Relaxed structures from a DFT study of these cases:
- (cyclopentadienyl)tris(dimethylamido)hafnium adsorbed on amorphous SiO2 with 4.1 Si-CH3 per nm²
- the reaction HfCp(NMe2)3 → Hf(C5H5)(NMe2)2* + NMe2* (opening one of the surface's Si-O bonds; HfCp(NMe2)3 = (cyclopentadienyl)tris(dimethylamido)hafnium) on amorphous SiO2 with 4.1 Si-CH3 per nm²

They can include metastable forms and reference structures, such as a clean host or a free molecule. Learned potentials proposed many of the starting structures, and made any amorphous part.

A slab (C6H24O54Si29), relaxed in r2SCAN+rVV10 with the first 34 atoms held:
113
Lattice="12.0481 0 0 -0.1842 12.0409 0 0 0 32.5" pbc="T T F"
H 6.495 8.504 6
H 1.397 2.37 6.221
H 5.891 4.253 6.189
H 11.44 11.547 6.236
O 0.269 11.59 6.618
O 0.771 2.226 6.933
O 8.161 3.645 7.092
H 10.634 4.226 7.212
Si 6.606 3.958 7.436
Si 6.571 8.685 7.449
Si 0.771 0.764 7.654
O 7.192 10.182 7.744
H 2.94 4.14 7.884
Si 9.444 3.98 8.027
O 5.941 2.668 8.148
O 7.549 7.546 8.092
O 5.076 8.57 8.086
O 2.237 0.405 8.21
O 6.488 5.182 8.481
O 9.145 0.083 8.704
O 11.695 0.874 8.784
O 9.067 5.368 8.81
O 3.884 10.753 8.875
O 9.703 2.679 8.951
Si 7.654 6.183 8.968
Si 7.948 10.878 9
Si 3.326 0.06 9.346
Si 10.2 1.178 9.301
Si 4.285 9.267 9.312
O 8.806 9.659 9.647
O 2.968 8.441 9.835
O 6.863 11.426 10.101
O 5.329 9.28 10.562
O 2.308 11.819 10.685
Si 2.996 4.306 9.335
O 2.988 5.9 9.479
O 4.469 1.165 9.659
Si 5.356 2.519 9.667
O 4.365 3.745 9.985
O 1.778 3.631 10.172
O 7.33 6.455 10.527
Si 2.85 7.031 10.594
O 6.512 2.624 10.815
O 10.332 1.085 10.901
Si 9.224 9.485 11.203
O 1.422 6.818 11.339
O 10.704 10.047 11.437
O 11.709 3.269 11.583
O 4.148 7.028 11.582
Si 1.28 3.34 11.688
O 9.044 7.974 11.716
Si 7.104 11.454 11.711
O 9.016 3.14 11.821
Si 10.439 2.332 11.933
Si 4.982 8.398 11.916
Si 7.57 2.407 12.026
Si 7.705 7.088 11.963
Si 2.027 0.321 12.131
O 7.921 0.839 12.066
O 8.205 10.357 12.093
O 1.977 1.956 12.215
O 0.338 11.861 12.354
O 6.424 7.959 12.513
O 1.652 4.596 12.683
Si 11.46 10.612 12.746
O 5.885 11.216 12.744
Si 1.168 6.158 12.806
O 3.969 9.248 12.848
O 8.065 5.988 13.069
O 0.342 9.365 13.187
O 2.794 11.663 13.248
O 10.734 1.771 13.407
O 11.716 6.209 13.436
O 7.052 2.723 13.538
O 1.95 7.202 13.8
Si 3.383 10.306 13.932
O 10.417 11.194 13.863
H 10.398 4.316 14.171
H 8.923 3.443 14.297
Si 1.164 8.554 14.323
Si 5.997 11.185 14.405
Si 10.32 0.652 14.503
Si 8.568 5.84 14.623
H 7.104 9.068 14.719
H 8.316 10.336 14.699
O 8.758 0.965 14.846
C 9.479 4.241 14.753
O 6.209 0.667 14.927
Si 7.348 1.805 14.892
O 2.269 9.582 14.866
O 4.567 10.654 14.945
Si 11.321 6.655 14.997
O 9.728 6.957 14.999
C 7.318 10.086 15.045
O 0.055 8.049 15.381
H 6.313 5.395 15.478
H 6.707 7.108 15.57
C 7.107 6.103 15.72
H 0.354 0.706 15.787
H 9.742 3.968 15.773
H -0.059 4.398 15.841
C 11.341 0.822 16.02
H 7.301 10.106 16.138
C 11.961 5.417 16.22
H 11.199 1.798 16.487
C 7.128 2.739 16.46
H 6.106 3.121 16.506
H 0.932 5.709 16.483
H 7.81 3.562 16.635
H 11.078 0.055 16.751
H 7.356 5.999 16.777
H 11.374 5.427 17.141
H 7.24 2.019 17.275

A slab (C6H24O54Si29), relaxed in r2SCAN+rVV10 with the first 34 atoms held:
113
Lattice="12.0481 0 0 -0.1842 12.0409 0 0 0 32.5" pbc="T T F"
H 6.495 8.504 6
H 1.397 2.37 6.221
H 5.891 4.253 6.189
H 11.44 11.547 6.236
O 0.269 11.59 6.618
O 0.771 2.226 6.933
O 8.161 3.645 7.092
H 10.634 4.226 7.212
Si 6.606 3.958 7.436
Si 6.571 8.685 7.449
Si 0.771 0.764 7.654
O 7.192 10.182 7.744
H 2.94 4.14 7.884
Si 9.444 3.98 8.027
O 5.941 2.668 8.148
O 7.549 7.546 8.092
O 5.076 8.57 8.086
O 2.237 0.405 8.21
O 6.488 5.182 8.481
O 9.145 0.083 8.704
O 11.695 0.874 8.784
O 9.067 5.368 8.81
O 3.884 10.753 8.875
O 9.703 2.679 8.951
Si 7.654 6.183 8.968
Si 7.948 10.878 9
Si 3.326 0.06 9.346
Si 10.2 1.178 9.301
Si 4.285 9.267 9.312
O 8.806 9.659 9.647
O 2.968 8.441 9.835
O 6.863 11.426 10.101
O 5.329 9.28 10.562
O 2.308 11.819 10.685
Si 2.997 4.306 9.335
O 2.989 5.9 9.479
O 4.468 1.165 9.659
Si 5.356 2.518 9.666
O 4.366 3.745 9.985
O 1.779 3.631 10.172
O 7.331 6.454 10.527
Si 2.85 7.031 10.594
O 6.513 2.622 10.814
O 10.334 1.085 10.901
Si 9.224 9.485 11.204
O 1.422 6.817 11.339
O 10.703 10.048 11.439
O 11.709 3.271 11.582
O 4.148 7.029 11.582
Si 1.28 3.34 11.688
O 9.044 7.974 11.715
Si 7.105 11.454 11.711
O 9.017 3.141 11.819
Si 10.44 2.333 11.932
Si 4.982 8.398 11.916
Si 7.571 2.406 12.025
Si 7.705 7.088 11.963
Si 2.027 0.32 12.131
O 7.923 0.839 12.065
O 8.204 10.355 12.093
O 1.975 1.955 12.214
O 0.339 11.858 12.357
O 6.424 7.959 12.513
O 1.653 4.596 12.683
Si 11.458 10.611 12.75
O 5.884 11.219 12.744
Si 1.17 6.158 12.807
O 3.97 9.249 12.848
O 8.065 5.991 13.072
O 0.336 9.362 13.194
O 2.795 11.664 13.247
O 10.735 1.772 13.405
O 11.72 6.209 13.441
O 7.054 2.723 13.536
O 1.954 7.204 13.798
Si 3.384 10.307 13.931
O 10.415 11.196 13.865
H 10.402 4.321 14.167
H 8.924 3.451 14.283
Si 1.165 8.552 14.325
Si 5.997 11.188 14.405
Si 10.321 0.655 14.504
Si 8.571 5.843 14.625
C 9.482 4.243 14.748
H 7.107 9.071 14.708
H 8.317 10.342 14.702
O 8.761 0.971 14.85
O 6.211 0.67 14.927
Si 7.349 1.808 14.892
O 2.269 9.584 14.865
O 4.568 10.657 14.945
Si 11.323 6.653 15.001
O 9.73 6.961 14.998
C 7.318 10.088 15.042
O 0.062 8.044 15.388
H 6.296 5.441 15.452
H 6.753 7.134 15.618
C 7.114 6.109 15.727
H 0.355 0.672 15.79
H 9.744 3.958 15.765
H 0.012 4.409 15.804
C 11.346 0.828 16.018
H 7.297 10.1 16.135
C 11.944 5.406 16.227
H 11.236 1.821 16.458
C 7.124 2.748 16.455
H 6.117 3.169 16.477
H 7.833 3.545 16.647
H 0.873 5.74 16.583
H 11.057 0.09 16.769
H 7.353 5.952 16.78
H 11.288 5.333 17.097
H 7.188 2.025 17.272

A slab (C17H47HfN3O54Si29), relaxed in r2SCAN+rVV10 with the first 34 atoms held:
151
Lattice="12.0481 0 0 -0.1842 12.0409 0 0 0 32.5" pbc="T T F"
H 6.495 8.504 6
H 1.397 2.37 6.221
H 5.891 4.253 6.189
H 11.44 11.547 6.236
O 0.269 11.59 6.618
O 0.771 2.226 6.933
O 8.161 3.645 7.092
H 10.634 4.226 7.212
Si 6.606 3.958 7.436
Si 6.571 8.685 7.449
Si 0.771 0.764 7.654
O 7.192 10.182 7.744
H 2.94 4.14 7.884
Si 9.444 3.98 8.027
O 5.941 2.668 8.148
O 7.549 7.546 8.092
O 5.076 8.57 8.086
O 2.237 0.405 8.21
O 6.488 5.182 8.481
O 9.145 0.083 8.704
O 11.695 0.874 8.784
O 9.067 5.368 8.81
O 3.884 10.753 8.875
O 9.703 2.679 8.951
Si 7.654 6.183 8.968
Si 7.948 10.878 9
Si 3.326 0.06 9.346
Si 10.2 1.178 9.301
Si 4.285 9.267 9.312
O 8.806 9.659 9.647
O 2.968 8.441 9.835
O 6.863 11.426 10.101
O 5.329 9.28 10.562
O 2.308 11.819 10.685
Si 2.961 4.302 9.335
O 2.881 5.888 9.537
O 4.466 1.176 9.671
Si 5.341 2.544 9.658
O 4.345 3.767 9.972
O 1.765 3.547 10.131
O 7.389 6.397 10.552
Si 2.829 7.046 10.635
O 6.525 2.737 10.762
O 10.339 1.068 10.9
Si 9.289 9.513 11.179
O 1.436 6.899 11.455
O 10.79 10.011 11.458
O 11.728 3.264 11.604
O 4.16 7.024 11.578
Si 1.299 3.315 11.668
O 9.081 8.003 11.667
Si 7.136 11.48 11.737
O 9.068 3.163 11.772
Si 10.462 2.323 11.924
Si 5.021 8.378 11.9
O 7.802 0.934 12.039
Si 7.581 2.523 11.968
Si 7.771 7.095 11.956
O 8.324 10.457 12.049
Si 2.045 0.27 12.149
O 1.904 1.894 12.197
O 6.467 7.948 12.457
O 1.774 4.585 12.606
O 0.472 11.615 12.573
Si 1.118 6.094 12.842
O 4.069 9.237 12.866
Si 11.391 10.511 12.88
O 6.08 11.117 12.926
O 8.176 6.153 13.203
O 2.985 11.732 13.155
O 11.631 5.792 13.25
O 10.743 1.691 13.376
O 7.118 3.008 13.455
O -0.11 9.167 13.596
O 10.259 11.196 13.836
Si 3.425 10.336 13.857
O 1.663 7.135 13.987
H 9.276 3.834 14.226
H 8.791 9.21 14.161
Si 10.142 0.642 14.459
Si 5.901 11.462 14.545
O 5.937 1.034 14.607
H 1.203 3.002 14.592
Si 1.029 8.54 14.57
H 7.127 8.833 14.619
O 2.214 9.64 14.626
O 8.577 1.058 14.658
H 2.821 2.29 14.704
Si 8.47 6.796 14.712
Si 7.234 2.003 14.75
Si 11.08 5.454 14.769
C 8.17 8.591 14.803
H 1.389 1.274 14.905
C 10.049 3.959 14.981
O 4.513 10.745 14.965
C 1.806 2.268 15.128
H 10.663 3.074 15.054
O 10.047 6.655 15.133
H 2.999 4.82 15.322
H 6.954 5.017 15.466
H 3.887 6.282 15.727
O 0.283 5.257 15.777
H 8.406 8.848 15.836
H 10.648 9.369 15.78
H 8.052 10.925 15.818
H 9.571 4.119 15.949
C 7.311 5.954 15.885
H 6.438 6.597 16.028
C 6.985 10.988 15.98
H 11.925 0.173 16.085
C 10.947 0.656 16.118
H 4.593 4.687 16.066
C 3.658 5.263 16.078
N 0.415 8.386 16.135
C 7.11 2.723 16.442
H 6.629 10.057 16.415
H 11.083 1.648 16.548
N 1.802 2.533 16.55
H 6.152 3.222 16.59
C 11.275 9.056 16.612
H 7.905 3.398 16.738
H 6.798 11.777 16.715
H 10.319 0.075 16.8
H 3.57 1.42 16.847
H 2.232 7.58 16.812
H 7.744 5.765 16.87
H 2.081 0.518 17.142
H 7.131 1.864 17.119
C 2.549 1.51 17.249
C 1.375 8.135 17.19
H 10.68 8.384 17.245
H 11.532 9.943 17.21
Hf 1.231 4.361 17.258
N 3.043 5.269 17.396
H 1.736 9.071 17.643
H 0.923 7.528 17.982
H 10.385 3.467 18.146
H 4.102 6.942 18.133
H 2.631 1.732 18.315
H 4.888 5.383 18.406
C 3.907 5.882 18.368
H 10.956 6.053 18.583
C 11.259 3.848 18.654
C 11.553 5.21 18.899
H 0.335 1.991 19.141
C 0.264 3.067 19.189
H 3.47 5.836 19.366
C 0.749 5.271 19.565
C 1.217 3.944 19.75
H 1.254 6.171 19.88
H 2.146 3.66 20.221

A slab (C17H47HfN3O54Si29), relaxed in r2SCAN+rVV10 with the first 34 atoms held:
151
Lattice="12.0481 0 0 -0.1842 12.0409 0 0 0 32.5" pbc="T T F"
H 6.495 8.504 6
H 1.397 2.37 6.221
H 5.891 4.253 6.189
H 11.44 11.547 6.236
O 0.269 11.591 6.618
O 0.771 2.226 6.933
O 8.161 3.645 7.092
H 10.633 4.226 7.212
Si 6.606 3.958 7.436
Si 6.571 8.685 7.449
Si 0.771 0.764 7.654
O 7.192 10.182 7.744
H 2.94 4.14 7.884
Si 9.444 3.98 8.027
O 5.941 2.668 8.148
O 7.549 7.546 8.092
O 5.076 8.57 8.086
O 2.237 0.405 8.21
O 6.488 5.182 8.481
O 9.145 0.083 8.704
O 11.695 0.874 8.784
O 9.067 5.368 8.81
O 3.884 10.753 8.875
O 9.703 2.679 8.951
Si 7.654 6.183 8.968
Si 7.948 10.878 9.001
Si 3.326 0.06 9.347
Si 10.2 1.178 9.301
Si 4.285 9.267 9.312
O 8.806 9.659 9.647
O 2.968 8.441 9.835
O 6.863 11.426 10.101
O 5.329 9.28 10.562
O 2.308 11.819 10.685
Si 2.994 4.305 9.335
O 2.985 5.899 9.479
O 4.468 1.165 9.659
Si 5.354 2.52 9.665
O 4.363 3.745 9.984
O 1.777 3.628 10.171
O 7.328 6.459 10.526
Si 2.852 7.031 10.594
O 6.513 2.63 10.808
O 10.33 1.084 10.901
Si 9.225 9.488 11.205
O 1.425 6.818 11.342
O 10.705 10.045 11.451
O 11.71 3.267 11.586
O 4.151 7.028 11.58
Si 1.281 3.336 11.689
O 9.041 7.977 11.717
Si 7.105 11.457 11.71
O 9.016 3.143 11.816
Si 10.437 2.332 11.931
Si 4.982 8.399 11.917
Si 7.567 2.415 12.021
Si 7.703 7.089 11.963
Si 2.026 0.318 12.132
O 7.911 0.846 12.065
O 8.212 10.366 12.093
O 1.978 1.953 12.216
O 0.337 11.86 12.357
O 6.424 7.961 12.516
O 1.658 4.592 12.682
O 5.885 11.206 12.738
Si 1.175 6.154 12.807
O 3.963 9.244 12.849
Si 11.46 10.612 12.76
O 8.065 5.984 13.062
O 0.343 9.366 13.203
O 2.789 11.659 13.251
O 10.725 1.768 13.404
O 11.723 6.202 13.436
O 7.045 2.739 13.529
O 1.957 7.197 13.803
Si 3.382 10.303 13.935
O 10.425 11.198 13.884
H 10.406 4.299 14.172
H 8.925 3.435 14.286
Si 1.17 8.546 14.329
Si 5.996 11.191 14.398
Si 10.298 0.659 14.506
Si 8.571 5.829 14.614
C 9.482 4.23 14.745
H 8.313 10.324 14.682
O 8.731 0.962 14.827
H 7.08 9.077 14.79
O 6.183 0.682 14.899
Si 7.328 1.814 14.881
O 2.272 9.578 14.876
O 4.57 10.655 14.939
Si 11.32 6.643 14.994
O 9.728 6.949 14.989
C 7.319 10.107 15.061
O 0.059 8.034 15.383
H 6.299 5.416 15.455
H 6.749 7.111 15.588
C 7.116 6.091 15.714
H 0.304 0.784 15.823
H 9.732 3.956 15.768
H 11.975 4.383 15.837
C 11.286 0.883 16.037
C 11.947 5.402 16.22
H 7.329 10.178 16.152
H 3.582 0.548 16.268
H 4.804 8.224 16.292
H 11.118 1.875 16.461
C 7.111 2.738 16.454
H 6.086 3.113 16.507
H 0.918 5.686 16.49
H 7.789 3.565 16.63
H 11.02 0.142 16.793
H 7.358 5.958 16.77
H 3.058 6.577 16.798
H 1.833 12.03 16.868
H 0.263 10.306 16.995
H 11.352 5.408 17.136
C 2.981 0.394 17.174
H 7.229 2.015 17.265
C 4.863 8.45 17.368
H 5.591 0.017 17.452
H 5.163 9.496 17.457
H 2.807 1.389 17.619
H 5.66 7.824 17.796
C 3.206 6.831 17.862
H 0.451 7.83 17.925
N 3.593 8.21 18.029
C 0.387 10.04 18.034
N 3.461 11.543 18.101
H 3.984 6.15 18.241
H 2.284 6.609 18.4
C 4.8 12.034 18.371
C 0.489 8.721 18.529
H 4.962 1.024 18.763
Hf 2.765 9.818 18.973
C 0.498 10.929 19.13
H 5.308 11.406 19.104
H 0.478 12.007 19.079
C 0.665 8.788 19.928
C 0.671 10.155 20.303
H 4.792 7.913 20.476
H 0.793 7.95 20.598
N 3.915 9.802 20.657
C 4.729 8.733 21.192
H 3.25 11.735 21.15
H 0.794 10.536 21.305
H 5.751 9.08 21.41
C 3.836 10.916 21.578
H 4.834 11.317 21.809
H 4.32 8.335 22.134
H 3.371 10.633 22.537
